Relaxed structures from a DFT study of interstitial H in amorphous In-Ga-Zn oxide (In:Ga:Zn = 2:1:1)

They can include metastable forms and reference structures, such as a clean host or a free molecule. Learned potentials proposed many of the starting structures, and made any amorphous part.

A periodic cell (Ga18HIn36O99Zn18, charge +1), relaxed in r2SCAN:
172
Lattice="13.0015 0 0 0 13.0015 0 0 0 13.0015" pbc="T T T"
O 0.439 0.441 0.038
O 3.169 1.688 0.035
O 12.058 6.346 0.075
Zn 7.211 2.832 0.171
In 2.756 3.683 0.187
O 0.736 4.189 0.283
In 9.524 12.613 0.441
Ga 2.132 12.685 0.428
O 7.818 6.229 0.451
O 6.629 0.939 0.588
In 1.106 6.428 0.57
O 9.553 8.717 0.649
O 11.233 11.398 0.551
Ga 7.81 8.056 0.738
O 5.638 3.966 0.845
In 3.856 8.621 0.774
O 4.583 10.614 0.831
Ga 9.232 5.147 0.932
O 3.144 5.612 0.929
Zn 4.737 1.351 1.109
O 5.464 7.371 1.057
O 1.877 8.312 1.169
O 11.372 3.553 1.317
O 1.125 11.286 1.421
Ga 10.009 2.384 1.47
O 8.482 3.539 1.634
O 12.124 8.668 1.684
In 12.485 12.67 1.848
O 3.288 0.002 1.878
Ga 0.775 9.531 1.939
O 10.539 0.713 2.116
In 10.45 9.94 2.114
O 8.851 11.438 2.097
O 2.424 3.284 2.305
In 0.187 3.556 2.378
O 10.014 5.926 2.388
O 7.315 8.779 2.437
Zn 7.131 10.645 2.435
Zn 6.919 0.695 2.616
O 0.98 5.694 2.671
O 0.385 1.371 2.822
O 5.486 2.023 2.838
Ga 2.866 5.06 2.783
Zn 11.334 7.253 2.835
In 4.162 11.313 2.795
In 6.147 4.036 2.904
Zn 2.422 1.451 2.957
O 4.118 9.076 3.117
In 5.614 7.545 3.164
O 6.128 11.952 3.328
O 4.609 5.598 3.43
O 11.568 11.341 3.409
O 7.346 5.585 3.674
O 10.046 8.621 3.764
O 0.885 9.441 3.793
O 8.288 1.021 3.913
Ga 9.156 5.246 3.854
In 9.739 12.45 3.872
O 9.947 3.643 4.295
Zn 8.276 9.073 4.511
O 3.242 1.119 4.606
O 12.883 3.452 4.676
O 2.429 4.691 4.671
In 0.951 6.331 4.704
O 11.904 6.538 4.661
O 3.407 11.329 4.713
Zn 5.034 1.709 4.754
Ga 12.849 10.641 4.78
In 12.698 1.214 4.85
In 2.775 9.354 4.901
O 0.667 12.301 4.859
Ga 9.315 2.082 5.045
O 6.544 8 5.036
O 8.508 11.123 5.036
O 5.861 3.547 5.069
O 10.711 0.845 5.177
Zn 11.409 4.56 5.346
O 2.619 7.332 5.269
Zn 6.733 11.963 5.379
In 4.343 4.956 5.517
O 9.387 6.097 5.529
Ga 2.416 12.74 5.492
Zn 7.394 6.336 5.594
In 10.665 7.951 5.765
O 5.866 0.507 6.023
O 11.718 9.828 6.024
O 1.224 1.429 6.239
In 1.46 3.544 6.282
O 8.789 8.675 6.453
O 1.427 10.142 6.483
O 8.633 2.417 6.687
Zn 6.933 3.37 6.672
O 3.559 3.425 6.757
O 0.975 5.778 6.81
O 3.905 9.063 6.773
In 5.913 8.714 6.921
O 4.812 6.307 7.059
O 6.74 10.661 7.111
O 7.354 5.27 7.222
In 9.05 10.553 7.159
O 11.272 4.574 7.291
In 2.833 7.044 7.367
O 2.98 12.605 7.365
In 4.926 0.732 7.829
In 9.365 5.471 7.799
O 10.694 7.166 7.896
In 12.865 10.323 7.858
In 2.972 10.531 7.977
O 12.609 12.48 8.027
O 9.351 12.31 8.145
In 1.264 0.828 8.248
O 6.4 2.348 8.249
In 8.267 1.124 8.328
O 0.521 2.919 8.268
In 12.584 6.086 8.314
Ga 3.753 3.643 8.548
O 10.868 10.201 8.675
O 2.556 5.055 8.797
O 3.445 1.811 8.906
In 11.489 3.202 8.945
In 6.117 6.039 8.879
O 6.236 8.118 8.908
O 12.87 8.065 9.049
Ga 6.321 11.012 8.965
Ga 11.032 12.637 8.952
O 6.473 12.823 8.99
O 10.422 1.42 9.067
O 4.625 10.419 9.243
O 2.973 7.774 9.297
Ga 11.03 8.463 9.269
O 9.568 4.064 9.415
O 1.406 10.426 9.353
O 5.201 4.278 9.476
O 7.93 10.145 9.618
O 8.08 6.249 9.765
H 8.63 10.796 9.8
Zn 1.226 3.822 9.874
O 12.524 4.839 10.037
Ga 6.369 2.905 10.108
Zn 4.662 8.568 10.118
O 1.248 1.163 10.332
O 7.97 1.72 10.373
Zn 8.085 8.1 10.399
In 3.136 5.925 10.614
In 1.401 8.72 10.575
O 10.071 8.089 10.745
Ga 8.698 4.864 10.823
O 11.601 12.606 10.801
In 3.267 1.374 10.989
Zn 9.828 1.866 11.004
O 5.072 6.557 11.012
O 5.333 1.716 11.085
O 2.758 3.764 11.083
O 11.744 2.492 11.23
O 5.878 11.402 11.349
Ga 12.784 0.958 11.4
In 6.802 0.266 11.457
O 7.143 4.05 11.488
O 1.611 6.876 11.576
O 3.571 9.237 11.683
O 12.7 9.351 11.715
Zn 12.067 11.075 11.809
O 8.478 11.987 11.813
O 3.017 12.306 11.846
Zn 7.483 10.407 11.871
Ga 4.24 10.954 11.992
O 7.176 8.614 12.08
In 11.949 4.398 12.236
O 9.861 4.799 12.231
In 11.219 8.111 12.531
In 5.846 5.727 12.767
O 9.351 1.634 12.872

A periodic cell (Ga18HIn36O99Zn18, charge +1), relaxed in HSE06:
172
Lattice="13.0015 0 0 0 13.0015 0 0 0 13.0015" pbc="T T T"
O 0.437 0.448 0.036
O 3.183 1.711 0.027
O 12.085 6.355 0.056
Zn 7.186 2.873 0.187
In 2.72 3.681 0.182
O 0.723 4.202 0.28
In 9.546 12.584 0.431
Ga 2.122 12.679 0.435
O 7.804 6.242 0.493
O 11.25 11.391 0.548
O 6.624 0.98 0.597
In 1.116 6.428 0.574
In 3.836 8.635 0.744
O 9.607 8.691 0.67
Ga 7.866 8.067 0.766
O 4.506 10.62 0.845
O 5.666 4.019 0.878
Ga 9.219 5.144 0.934
O 3.132 5.587 0.935
Zn 4.727 1.361 1.123
O 5.407 7.386 1.09
O 1.884 8.307 1.184
O 11.396 3.536 1.307
Ga 10.036 2.366 1.426
O 1.109 11.292 1.407
O 8.522 3.513 1.595
O 12.146 8.667 1.69
In 12.483 12.678 1.841
O 3.277 0.009 1.878
Ga 0.786 9.537 1.941
O 10.545 0.702 2.103
In 10.487 9.938 2.116
O 8.884 11.42 2.09
O 2.405 3.285 2.304
In 0.189 3.56 2.377
O 10.022 5.897 2.391
O 7.311 8.784 2.443
Zn 7.163 10.66 2.446
Zn 6.911 0.72 2.624
O 0.982 5.692 2.677
O 0.366 1.375 2.821
Ga 2.861 5.056 2.783
Zn 11.328 7.244 2.829
In 4.154 11.322 2.804
O 5.475 2.041 2.851
In 6.109 4.051 2.935
Zn 2.402 1.449 2.962
In 5.579 7.584 3.174
O 4.112 9.101 3.16
O 6.123 11.953 3.308
O 4.601 5.618 3.45
O 11.576 11.351 3.398
O 7.366 5.527 3.691
O 10.066 8.619 3.75
O 0.9 9.487 3.786
In 9.753 12.458 3.846
O 8.301 1.01 3.903
Ga 9.171 5.222 3.861
O 9.947 3.629 4.333
Zn 8.294 9.049 4.502
O 3.202 1.135 4.622
O 12.892 3.461 4.67
O 2.434 4.699 4.672
In 0.946 6.295 4.715
O 11.913 6.539 4.668
O 3.392 11.341 4.706
In 12.698 1.229 4.845
Zn 5.001 1.708 4.764
Ga 12.856 10.666 4.773
In 2.758 9.37 4.913
O 0.658 12.327 4.866
O 6.548 7.98 5.037
O 8.523 11.142 5.014
Ga 9.316 2.059 5.051
O 5.836 3.547 5.091
O 10.722 0.838 5.158
O 2.532 7.369 5.326
Zn 11.413 4.549 5.359
Zn 6.733 11.969 5.369
In 4.329 4.942 5.527
O 9.396 6.097 5.523
Ga 2.406 12.738 5.499
Zn 7.401 6.31 5.58
In 10.688 7.949 5.751
O 5.823 0.488 6.021
O 11.729 9.836 6.007
O 1.186 1.451 6.258
In 1.452 3.542 6.294
O 8.842 8.694 6.423
O 1.427 10.2 6.477
O 8.601 2.352 6.681
Zn 6.935 3.362 6.686
O 3.53 3.439 6.774
O 0.964 5.722 6.816
O 3.893 9.08 6.767
In 5.885 8.706 6.898
O 4.796 6.295 7.041
O 6.774 10.621 7.073
In 9.109 10.571 7.087
O 7.37 5.268 7.231
O 11.261 4.558 7.302
In 2.831 7.024 7.378
O 2.964 12.622 7.372
In 4.924 0.735 7.836
In 9.373 5.473 7.794
In 12.868 10.349 7.84
O 10.702 7.15 7.884
In 2.971 10.548 7.969
O 12.61 12.486 8.043
O 9.358 12.282 8.158
In 1.255 0.841 8.252
In 8.249 1.091 8.333
O 6.394 2.334 8.255
O 0.508 2.916 8.295
In 12.577 6.06 8.306
Ga 3.757 3.648 8.56
O 10.888 10.174 8.642
O 2.571 5.065 8.816
O 3.459 1.818 8.917
In 6.128 6.038 8.875
O 6.185 8.097 8.864
Ga 6.338 11 8.894
O 6.477 12.803 8.937
In 11.485 3.205 8.962
O 12.873 8.017 9.045
Ga 11.036 12.651 8.956
O 10.417 1.422 9.059
Ga 11.048 8.447 9.247
O 4.642 10.439 9.205
O 2.965 7.762 9.291
O 1.405 10.387 9.325
O 9.573 4.084 9.411
O 5.222 4.282 9.457
O 7.881 10.132 9.668
H 8.613 10.761 9.747
O 8.069 6.256 9.786
Zn 1.224 3.841 9.877
O 12.518 4.847 10.038
Ga 6.369 2.893 10.106
Zn 4.642 8.589 10.082
O 1.261 1.143 10.331
O 7.963 1.691 10.363
Zn 8.136 8.079 10.465
In 1.381 8.692 10.544
In 3.149 5.927 10.625
O 10.111 8.094 10.741
Ga 8.695 4.857 10.822
O 11.613 12.613 10.796
In 3.27 1.376 10.992
Zn 9.832 1.831 10.988
O 5.071 6.536 11.041
O 5.335 1.699 11.07
O 2.753 3.778 11.089
O 11.758 2.503 11.218
Ga 12.794 0.968 11.396
O 5.842 11.455 11.392
In 6.808 0.282 11.5
O 7.157 4.025 11.478
O 1.651 6.895 11.595
O 3.592 9.254 11.668
O 12.709 9.351 11.695
Zn 7.423 10.417 11.827
Zn 12.091 11.082 11.812
O 8.45 11.989 11.848
O 2.995 12.321 11.852
Ga 4.214 10.974 12.004
O 7.218 8.614 12.122
In 11.94 4.405 12.24
O 9.861 4.837 12.231
In 11.25 8.112 12.523
O 9.411 1.583 12.849
In 5.833 5.773 12.809

A periodic cell (Ga18HIn36O99Zn18, charge -1), relaxed in r2SCAN:
172
Lattice="13.0015 0 0 0 13.0015 0 0 0 13.0015" pbc="T T T"
O 3.208 1.714 0.039
O 0.507 0.5 0.068
O 12.054 6.339 0.101
Zn 7.274 2.845 0.167
In 2.748 3.686 0.199
O 0.726 4.179 0.296
O 7.782 6.333 0.412
Ga 2.156 12.63 0.415
In 9.516 12.739 0.499
O 6.619 0.964 0.606
In 1.093 6.428 0.573
O 11.239 11.508 0.593
Ga 7.791 8.193 0.694
In 3.831 8.64 0.738
O 5.671 3.979 0.844
O 9.616 8.589 0.788
O 4.422 10.65 0.77
O 3.144 5.612 0.933
Ga 9.165 5.257 0.955
O 5.443 7.41 1.021
Zn 4.744 1.372 1.123
O 1.868 8.307 1.174
O 11.377 3.593 1.381
O 1.143 11.299 1.438
Ga 9.973 2.486 1.58
O 8.44 3.653 1.731
O 12.132 8.701 1.714
In 12.502 12.705 1.837
O 3.281 0.018 1.872
Ga 0.778 9.546 1.931
In 10.466 9.986 2.107
O 8.887 11.484 2.065
O 10.545 0.798 2.15
O 2.43 3.293 2.319
In 0.201 3.565 2.399
O 9.997 5.951 2.424
O 7.286 8.827 2.414
Zn 6.896 0.703 2.632
O 0.991 5.698 2.673
Zn 7.267 10.693 2.743
O 0.39 1.386 2.843
O 5.478 2.058 2.845
Ga 2.88 5.076 2.785
Zn 11.274 7.319 2.849
In 4.172 11.316 2.759
Zn 2.428 1.449 2.948
In 6.189 4.051 2.894
In 5.655 7.585 3.142
O 4.128 9.09 3.11
O 6.063 12.03 3.292
O 4.622 5.615 3.424
O 11.572 11.378 3.437
O 7.325 5.639 3.698
O 10.051 8.678 3.817
O 0.906 9.471 3.784
O 8.305 1.078 3.887
Ga 9.135 5.291 3.89
In 9.721 12.463 3.881
O 9.919 3.68 4.342
O 3.24 1.133 4.606
Zn 8.303 9.11 4.644
Zn 5.043 1.695 4.748
O 12.874 3.461 4.686
O 2.426 4.699 4.668
In 0.924 6.334 4.694
O 11.878 6.549 4.675
O 8.29 11.097 4.726
O 3.422 11.341 4.697
Ga 12.864 10.655 4.777
In 12.696 1.212 4.861
In 2.785 9.371 4.885
O 0.682 12.314 4.861
Ga 9.311 2.095 5.071
O 5.892 3.537 5.063
O 6.545 8.04 5.072
O 10.706 0.857 5.182
O 2.571 7.357 5.258
Zn 11.411 4.583 5.355
In 4.346 4.906 5.49
Zn 6.721 11.939 5.497
Ga 2.433 12.742 5.486
O 9.352 6.16 5.555
Zn 7.347 6.362 5.622
In 10.67 8.003 5.812
O 5.863 0.52 6.038
O 11.799 9.804 6.035
O 1.225 1.436 6.242
In 1.452 3.549 6.289
O 1.445 10.174 6.479
O 8.811 8.751 6.554
O 8.623 2.383 6.716
Zn 6.932 3.341 6.684
O 3.554 3.38 6.741
O 0.973 5.747 6.791
O 3.902 9.049 6.757
In 5.927 8.84 6.944
O 4.756 6.216 7.046
O 7.348 5.246 7.213
O 6.738 10.735 7.184
O 11.257 4.555 7.297
In 2.833 7.048 7.334
O 2.988 12.607 7.361
In 8.93 10.397 7.747
In 9.359 5.501 7.802
In 4.943 0.694 7.86
O 10.735 7.143 7.88
In 12.859 10.32 7.864
In 2.963 10.529 7.963
O 12.623 12.489 8.025
O 9.448 12.347 8.063
In 1.273 0.835 8.254
O 6.381 2.342 8.261
O 0.48 2.905 8.261
In 12.612 6.025 8.327
In 8.254 1.083 8.364
Ga 3.742 3.613 8.531
O 2.51 4.985 8.797
In 6.07 5.999 8.833
O 10.914 10.084 8.756
O 3.432 1.784 8.909
O 6.131 8.056 8.859
In 11.46 3.216 8.983
Ga 11.056 12.714 8.953
O 6.497 12.813 9.002
O 10.393 1.46 9.103
O 12.913 7.98 9.069
O 4.582 10.394 9.24
O 2.934 7.725 9.278
Ga 11.082 8.35 9.345
O 1.398 10.399 9.336
Ga 6.308 11.001 9.296
O 9.58 4.144 9.442
O 5.166 4.26 9.489
O 7.913 10.044 9.59
O 7.997 6.254 9.748
Zn 1.211 3.727 9.909
Ga 6.376 2.913 10.122
O 12.532 4.795 10.073
Zn 4.61 8.529 10.088
O 1.226 1.242 10.343
O 7.954 1.763 10.384
Zn 7.976 8.098 10.356
In 3.112 5.891 10.59
In 1.382 8.718 10.599
O 10.089 7.733 10.711
Ga 8.693 4.936 10.843
O 11.631 12.613 10.771
In 3.265 1.382 11.003
O 5.039 6.554 11.015
O 5.33 1.716 11.079
Zn 9.786 1.841 11.074
O 2.755 3.754 11.103
O 11.704 2.458 11.309
O 5.922 11.383 11.251
Ga 12.785 0.924 11.436
In 6.771 0.258 11.503
O 7.138 4.087 11.49
Zn 8.47 10.411 11.501
O 1.63 6.866 11.594
O 3.549 9.235 11.64
H 10.126 10.148 11.559
O 12.67 9.323 11.698
Zn 11.618 10.928 11.711
O 3.043 12.319 11.812
O 8.576 12.29 11.767
Ga 4.282 10.945 11.911
O 7.379 8.889 12.053
In 11.91 4.383 12.288
O 9.822 4.824 12.283
In 11.18 8.083 12.5
In 5.828 5.74 12.766
O 9.263 1.803 12.97

A periodic cell (Ga18HIn36O99Zn18, charge -1), relaxed in HSE06:
172
Lattice="13.0015 0 0 0 13.0015 0 0 0 13.0015" pbc="T T T"
O 3.222 1.74 0.028
O 0.51 0.502 0.066
O 12.074 6.352 0.073
Zn 7.263 2.87 0.181
In 2.708 3.683 0.195
O 0.711 4.195 0.297
O 7.77 6.343 0.44
Ga 2.148 12.618 0.417
In 9.549 12.718 0.49
O 6.612 0.998 0.602
In 1.098 6.431 0.577
O 11.261 11.501 0.59
Ga 7.828 8.199 0.711
In 3.817 8.649 0.714
O 9.648 8.586 0.788
O 4.394 10.648 0.778
O 5.702 4.023 0.874
O 3.13 5.585 0.936
Ga 9.153 5.252 0.958
Zn 4.736 1.382 1.132
O 5.388 7.41 1.057
O 1.875 8.304 1.183
O 11.394 3.586 1.374
O 1.131 11.298 1.423
Ga 9.996 2.471 1.536
O 8.476 3.629 1.696
O 12.145 8.7 1.731
In 12.506 12.708 1.83
O 3.272 0.021 1.865
Ga 0.785 9.546 1.932
O 10.558 0.79 2.132
In 10.491 9.983 2.107
O 8.921 11.471 2.05
O 2.408 3.292 2.319
In 0.201 3.571 2.401
O 9.994 5.938 2.426
O 7.275 8.833 2.405
Zn 6.887 0.719 2.635
O 0.993 5.699 2.679
Zn 7.289 10.71 2.734
O 0.372 1.387 2.839
Ga 2.874 5.072 2.783
In 4.168 11.321 2.761
Zn 2.406 1.442 2.949
O 5.468 2.073 2.853
In 6.15 4.067 2.922
Zn 11.261 7.318 2.857
O 4.121 9.109 3.144
In 5.635 7.627 3.153
O 6.053 12.034 3.246
O 4.611 5.632 3.442
O 11.575 11.386 3.429
O 7.335 5.595 3.714
O 10.06 8.687 3.815
O 0.927 9.514 3.776
O 8.323 1.076 3.862
Ga 9.143 5.281 3.898
In 9.727 12.467 3.854
O 9.914 3.679 4.376
O 3.197 1.141 4.621
Zn 5.007 1.69 4.749
O 12.88 3.468 4.673
O 2.428 4.707 4.668
In 0.919 6.302 4.706
O 11.886 6.551 4.686
Zn 8.32 9.131 4.669
O 8.276 11.115 4.683
O 3.416 11.348 4.687
Ga 12.869 10.675 4.763
In 12.695 1.223 4.852
In 2.774 9.384 4.897
O 0.673 12.336 4.866
Ga 9.314 2.079 5.063
O 5.862 3.533 5.079
O 6.548 8.045 5.085
O 10.713 0.85 5.156
O 2.486 7.394 5.318
Zn 11.414 4.578 5.363
In 4.33 4.894 5.498
Zn 6.721 11.936 5.51
Ga 2.424 12.727 5.493
O 9.358 6.171 5.55
Zn 7.357 6.363 5.613
In 10.688 8.009 5.806
O 5.82 0.502 6.031
O 11.838 9.791 6.021
O 1.18 1.459 6.26
In 1.444 3.546 6.295
O 1.457 10.242 6.475
O 8.866 8.783 6.552
O 8.595 2.323 6.698
Zn 6.936 3.334 6.685
O 3.526 3.393 6.755
O 0.962 5.693 6.796
O 3.889 9.055 6.755
In 5.901 8.852 6.947
O 4.743 6.2 7.037
O 7.367 5.243 7.211
O 6.768 10.71 7.164
O 11.249 4.54 7.303
In 2.837 7.034 7.348
O 2.975 12.623 7.369
In 9.368 5.499 7.797
In 8.936 10.389 7.781
In 12.861 10.352 7.841
In 4.938 0.705 7.86
O 10.741 7.128 7.87
In 2.96 10.542 7.961
O 12.626 12.497 8.048
O 9.449 12.336 8.1
In 1.269 0.85 8.256
O 6.381 2.334 8.261
O 0.478 2.905 8.294
In 12.601 6.005 8.312
In 8.244 1.063 8.364
Ga 3.745 3.62 8.539
O 10.935 10.062 8.735
O 2.53 5.001 8.815
In 6.083 5.987 8.816
O 6.112 8.028 8.833
O 3.445 1.794 8.917
In 11.464 3.223 8.999
Ga 11.058 12.733 8.96
O 6.492 12.801 8.952
O 10.396 1.473 9.094
O 12.914 7.929 9.074
O 4.598 10.377 9.193
O 2.931 7.712 9.278
Ga 11.099 8.335 9.328
O 1.393 10.355 9.311
Ga 6.305 11.01 9.302
O 9.587 4.157 9.438
O 5.186 4.259 9.474
O 7.896 10.032 9.594
O 7.985 6.245 9.761
Zn 1.211 3.769 9.906
Ga 6.377 2.895 10.119
O 12.523 4.81 10.068
Zn 4.603 8.529 10.071
O 1.247 1.188 10.342
O 7.951 1.726 10.373
Zn 7.994 8.079 10.383
In 3.125 5.894 10.605
In 1.361 8.687 10.572
O 10.097 7.749 10.699
Ga 8.688 4.921 10.841
O 11.622 12.632 10.779
In 3.267 1.383 11.005
O 5.036 6.535 11.048
O 5.33 1.693 11.059
Zn 9.796 1.82 11.056
O 2.745 3.765 11.107
O 5.893 11.417 11.231
O 11.728 2.473 11.297
Ga 12.798 0.933 11.432
In 6.774 0.265 11.534
O 7.153 4.053 11.483
Zn 8.481 10.4 11.497
O 1.668 6.883 11.613
O 3.574 9.247 11.634
H 10.141 10.14 11.554
O 12.67 9.311 11.68
Zn 11.643 10.932 11.707
O 3.047 12.328 11.826
O 8.542 12.266 11.812
Ga 4.278 10.954 11.924
O 7.399 8.881 12.073
In 11.902 4.393 12.292
O 9.822 4.851 12.282
In 11.186 8.08 12.482
In 5.814 5.772 12.806
O 9.309 1.76 12.944

A periodic cell (Ga18HIn36O99Zn18, charge +1), relaxed in r2SCAN:
172
Lattice="13.0015 0 0 0 13.0015 0 0 0 13.0015" pbc="T T T"
O 0.46 0.431 0.034
O 3.177 1.678 0.033
O 12.093 6.315 0.131
Zn 7.201 2.855 0.167
In 2.784 3.673 0.203
O 0.749 4.146 0.281
O 7.843 6.301 0.427
In 9.553 12.614 0.402
Ga 2.151 12.663 0.414
O 11.261 11.394 0.538
O 6.613 0.966 0.573
In 1.138 6.394 0.584
O 9.587 8.724 0.668
O 5.656 4.024 0.821
Ga 7.819 8.134 0.803
In 3.834 8.635 0.775
O 4.468 10.637 0.783
Ga 9.225 5.181 0.936
O 3.155 5.603 0.948
O 5.454 7.395 1.031
Zn 4.726 1.327 1.121
O 1.865 8.295 1.185
O 11.363 3.563 1.331
O 1.13 11.28 1.414
Ga 9.995 2.395 1.475
O 8.471 3.571 1.637
O 12.126 8.675 1.718
In 12.494 12.669 1.843
O 3.275 0.003 1.878
Ga 0.784 9.536 1.944
O 8.892 11.465 2.035
O 10.56 0.725 2.095
In 10.447 9.957 2.141
O 2.443 3.276 2.314
In 0.196 3.542 2.365
O 10.008 5.951 2.402
O 7.304 8.814 2.467
Zn 6.913 0.72 2.596
O 0.988 5.671 2.68
Zn 7.267 10.703 2.736
O 0.39 1.369 2.814
O 5.482 2.066 2.815
Ga 2.883 5.05 2.797
In 4.175 11.312 2.77
In 6.169 4.061 2.883
Zn 11.324 7.27 2.891
Zn 2.422 1.443 2.959
In 5.633 7.56 3.141
O 4.124 9.082 3.114
O 6.065 12.049 3.275
O 4.624 5.611 3.436
O 11.562 11.35 3.426
O 7.345 5.614 3.684
O 10.063 8.635 3.811
O 0.87 9.446 3.794
In 9.717 12.466 3.844
O 8.305 1.074 3.868
Ga 9.156 5.294 3.881
O 9.933 3.689 4.342
O 3.251 1.122 4.607
Zn 8.32 9.1 4.624
Zn 5.048 1.707 4.721
O 12.898 3.438 4.665
O 2.448 4.687 4.677
In 0.945 6.319 4.696
O 11.894 6.538 4.699
O 8.278 11.086 4.691
O 3.418 11.326 4.703
In 12.695 1.205 4.838
Ga 12.848 10.652 4.791
O 0.676 12.305 4.829
In 2.745 9.367 4.882
Ga 9.318 2.096 5.044
O 6.562 7.996 5.031
O 5.896 3.548 5.057
O 10.704 0.848 5.153
Zn 11.444 4.555 5.334
O 2.595 7.346 5.257
Zn 6.74 11.994 5.427
In 4.362 4.923 5.512
Ga 2.422 12.736 5.481
O 9.354 6.166 5.556
Zn 7.347 6.319 5.615
In 10.67 7.997 5.826
O 5.885 0.547 6.023
O 11.772 9.81 6.055
O 1.223 1.409 6.231
In 1.476 3.52 6.267
O 8.803 8.758 6.549
O 1.417 10.199 6.476
O 8.635 2.385 6.697
Zn 6.943 3.339 6.666
O 3.577 3.382 6.746
O 0.996 5.742 6.788
In 5.851 8.878 6.756
O 3.846 9.06 6.766
O 4.795 6.254 7.072
O 7.366 5.25 7.244
O 6.696 10.734 7.158
O 11.29 4.556 7.277
In 2.828 7.016 7.342
O 2.986 12.61 7.363
In 9.396 5.474 7.747
In 4.92 0.743 7.815
In 8.931 10.349 7.803
O 10.734 7.144 7.926
In 12.846 10.338 7.866
In 2.932 10.546 7.973
O 9.396 12.303 8.144
O 12.605 12.486 8.053
In 1.263 0.836 8.247
O 0.503 2.909 8.245
In 8.256 1.088 8.335
O 6.391 2.353 8.25
In 12.636 6.016 8.317
Ga 3.744 3.626 8.535
O 6.121 8.101 8.711
O 2.521 5.004 8.796
O 10.905 10.097 8.812
O 3.432 1.798 8.907
In 6.121 5.992 8.864
In 11.481 3.204 8.951
Ga 11.033 12.682 8.979
O 6.456 12.834 8.992
O 10.404 1.444 9.083
O 12.951 7.971 9.072
H 6.877 8.67 9.086
Ga 6.242 11.034 9.106
O 2.957 7.722 9.278
O 4.554 10.368 9.263
O 9.57 4.12 9.389
Ga 11.146 8.357 9.352
O 1.377 10.404 9.357
O 5.17 4.268 9.496
O 7.724 9.874 9.564
O 8.028 6.299 9.826
Zn 1.226 3.728 9.905
Ga 6.364 2.899 10.105
O 12.542 4.796 10.055
Zn 4.566 8.535 10.126
O 1.232 1.255 10.335
O 7.963 1.74 10.367
In 3.138 5.879 10.595
In 1.424 8.699 10.591
Ga 8.699 4.863 10.814
Zn 8.338 7.935 10.79
O 10.245 7.895 10.841
O 11.623 12.621 10.81
O 5.086 6.598 10.942
In 3.273 1.376 10.991
Zn 9.809 1.859 11.024
O 5.335 1.709 11.081
O 2.779 3.757 11.102
O 11.716 2.488 11.259
O 5.899 11.382 11.27
Ga 12.787 0.978 11.421
In 6.808 0.275 11.482
O 7.135 4.07 11.471
O 1.656 6.857 11.598
Zn 7.648 10.421 11.609
O 3.523 9.236 11.674
O 12.731 9.351 11.72
O 8.521 12.06 11.74
Zn 12.096 11.077 11.796
O 3.021 12.311 11.806
Ga 4.244 10.947 11.941
O 7.221 8.687 12.135
O 9.853 4.808 12.235
In 11.945 4.392 12.258
In 11.318 8.119 12.649
In 5.877 5.778 12.732
O 9.314 1.652 12.887
